Relaxed point defects in Sc3Hf11C13 (P2/m)

Each is one defect in a periodic cell, named by the atoms that it adds and removes. Nearby atoms may have rearranged, and its site needn't be the most stable one. Unless it was free, the lattice is the bulk crystal's, which may come from another functional.

O in place of one C atom (C103Hf88OSc24, net moment 4.8 μB), relaxed in r2SCAN:
216
Lattice="5.699 -6.582 0.0003 5.699 6.582 0.0003 -1.8974 0 37.9056" pbc="T T T"
Sc 6.639 -4.936 1.664
Sc 3.812 -3.288 1.652
Sc 6.648 -1.649 1.668
Sc 3.821 0.007 1.664
Sc 9.511 -0.001 1.652
Sc 6.658 1.646 1.684
Sc 3.822 3.286 1.664
Sc 6.648 4.941 1.668
C 4.732 -4.936 2.746
C 4.731 -1.609 2.745
O 4.763 1.646 2.71
C 4.731 4.901 2.745
C 7.658 -3.307 2.779
C 1.959 0.018 2.779
C 7.596 0.016 2.777
C 7.596 3.277 2.777
Sc 5.694 -3.289 4.214
Hf 8.554 -1.656 4.232
Hf 2.855 -1.634 4.232
Sc -0.005 0 4.214
Sc 5.725 -0.026 4.242
Hf 8.553 1.646 4.227
Sc 5.725 3.319 4.241
Hf 2.779 1.646 4.279
C 6.684 -4.936 5.546
C 3.788 -3.29 5.524
C 6.675 -1.641 5.547
C 3.786 0.01 5.513
C 9.487 0 5.524
C 6.664 1.646 5.534
C 3.786 3.283 5.513
C 6.675 4.934 5.547
Hf 4.756 -4.936 6.873
Hf 7.592 -3.285 6.89
Hf 4.761 -1.647 6.874
Hf 1.893 -0.004 6.89
Hf 7.596 0 6.882
Hf 4.759 1.646 6.867
Hf 7.596 3.293 6.882
Hf 4.761 4.939 6.874
C 5.7 -3.29 8.212
C 2.857 -1.644 8.223
C 8.556 -1.645 8.224
C 0.001 0 8.212
C 5.699 0.001 8.214
C 2.857 1.646 8.228
C 8.554 1.646 8.224
C 5.699 3.292 8.214
Hf 3.801 -3.291 9.557
Hf 0.952 -1.646 9.565
Hf 6.651 -1.643 9.565
Hf 3.801 0.001 9.556
Hf 9.5 0.001 9.557
Hf 0.953 1.646 9.564
Hf 6.651 1.646 9.562
Hf 3.801 3.291 9.556
C 4.753 -4.936 10.904
C 7.599 -3.29 10.903
C 4.753 -1.645 10.905
C 1.9 0 10.903
C 7.599 0 10.902
C 4.752 1.646 10.906
C 7.599 3.292 10.902
C 4.753 4.938 10.905
Hf 5.7 -3.29 12.242
Hf 2.851 -1.645 12.242
Hf 8.55 -1.645 12.242
Hf 0.001 0 12.242
Hf 5.699 0.001 12.242
Hf 2.851 1.646 12.242
Hf 8.55 1.646 12.243
Hf 5.699 3.291 12.242
C 3.8 -3.291 13.586
C 0.951 -1.645 13.587
C 6.65 -1.645 13.588
C 3.8 0.001 13.585
C 9.499 0.001 13.586
C 0.951 1.646 13.587
C 6.651 1.646 13.587
C 3.8 3.292 13.585
Hf 4.75 -4.936 14.925
Hf 7.599 -3.29 14.925
Hf 4.75 -1.645 14.925
Hf 1.9 0.001 14.925
Hf 7.6 0.001 14.925
Hf 4.75 1.646 14.926
Hf 7.6 3.292 14.925
Hf 4.75 4.937 14.925
C 5.7 -3.29 16.269
C 2.851 -1.645 16.269
C 8.55 -1.645 16.27
C 0.001 0.001 16.269
C 5.7 0.001 16.269
C 2.851 1.646 16.269
C 8.549 1.646 16.27
C 5.7 3.292 16.269
Hf 3.801 -3.29 17.609
Hf 0.951 -1.645 17.609
Hf 6.65 -1.645 17.61
Hf 3.801 0.001 17.61
Hf 9.5 0.001 17.61
Hf 0.951 1.646 17.609
Hf 6.65 1.646 17.61
Hf 3.801 3.292 17.61
C 4.75 -4.936 18.952
C 1.901 -3.29 18.953
C 4.75 -1.645 18.952
C 1.901 0.001 18.952
C 7.6 0.001 18.953
C 4.75 1.646 18.953
C 1.901 3.292 18.952
C 4.75 4.937 18.952
Hf 5.701 -3.29 20.295
Hf 2.851 -1.645 20.294
Hf 8.55 -1.645 20.295
Hf 0.002 0.001 20.294
Hf 5.701 0.001 20.295
Hf 2.851 1.646 20.294
Hf 8.55 1.646 20.295
Hf 5.701 3.292 20.295
C 3.801 -3.29 21.636
C 0.951 -1.645 21.635
C 6.65 -1.645 21.636
C 3.801 0.001 21.636
C 9.5 0.001 21.636
C 0.951 1.646 21.635
C 6.65 1.646 21.636
C 3.801 3.292 21.636
Hf 4.751 -4.936 22.978
Hf 1.902 -3.29 22.979
Hf 4.751 -1.645 22.978
Hf 1.902 0.001 22.979
Hf 7.601 0.001 22.979
Hf 4.751 1.646 22.978
Hf 1.902 3.292 22.979
Hf 4.751 4.937 22.978
C 5.701 -3.29 24.32
C 2.85 -1.645 24.318
C 8.549 -1.645 24.318
C 0.002 0.001 24.32
C 5.701 0.001 24.32
C 2.851 1.646 24.318
C 8.549 1.646 24.318
C 5.701 3.292 24.32
Hf 3.802 -3.29 25.663
Hf 0.951 -1.645 25.662
Hf 6.65 -1.645 25.662
Hf 3.802 0.001 25.663
Hf 9.501 0.001 25.663
Hf 0.951 1.646 25.662
Hf 6.65 1.646 25.662
Hf 3.802 3.292 25.663
C 4.749 -4.936 27
C 1.902 -3.29 27.003
C 4.749 -1.645 27
C 1.902 0.001 27.003
C 7.601 0.001 27.003
C 4.749 1.646 27
C 1.902 3.292 27.003
C 4.749 4.937 27
Hf 2.85 -1.645 28.344
Hf 8.549 -1.645 28.344
Hf 2.85 1.646 28.344
Hf 8.55 1.646 28.344
Hf 5.701 -3.29 28.351
Hf 0.002 0.001 28.351
Hf 5.702 0.001 28.351
Hf 5.702 3.292 28.351
C 3.803 -3.29 29.689
C 0.946 -1.645 29.676
C 6.645 -1.645 29.677
C 3.803 0.001 29.689
C 9.502 0.001 29.689
C 0.946 1.646 29.677
C 6.644 1.646 29.677
C 3.803 3.292 29.689
Hf 4.742 -4.936 31.042
Hf 1.909 -3.29 31.034
Hf 4.742 -1.645 31.042
Hf 1.909 0.001 31.034
Hf 7.608 0.001 31.034
Hf 4.742 1.646 31.041
Hf 1.909 3.292 31.034
Hf 4.742 4.937 31.042
C 2.827 -4.936 32.349
C 2.826 -1.645 32.349
C 2.826 1.646 32.349
C 2.826 4.937 32.349
C 5.717 -3.29 32.377
C 0.018 0 32.377
C 5.717 0 32.376
C 5.717 3.292 32.376
Sc 3.801 -3.29 33.706
Hf 0.952 -1.645 33.692
Hf 6.651 -1.645 33.693
Sc 3.801 0.001 33.705
Sc 9.5 0 33.706
Hf 0.953 1.646 33.693
Hf 6.651 1.646 33.692
Sc 3.801 3.291 33.705
C 1.881 -3.29 35.124
C 1.882 0 35.122
C 7.58 0 35.124
C 1.882 3.292 35.122
C 4.778 -4.936 35.165
C 4.776 -1.644 35.166
C 4.778 1.646 35.162
C 4.776 4.937 35.166
Sc 2.867 -4.936 36.226
Sc 2.862 -1.644 36.23
Sc 2.865 1.646 36.229
Sc 2.863 4.937 36.23
Sc 5.696 -3.29 36.261
Sc -0.003 0 36.261
Sc 5.693 0.003 36.261
Sc 5.693 3.289 36.261
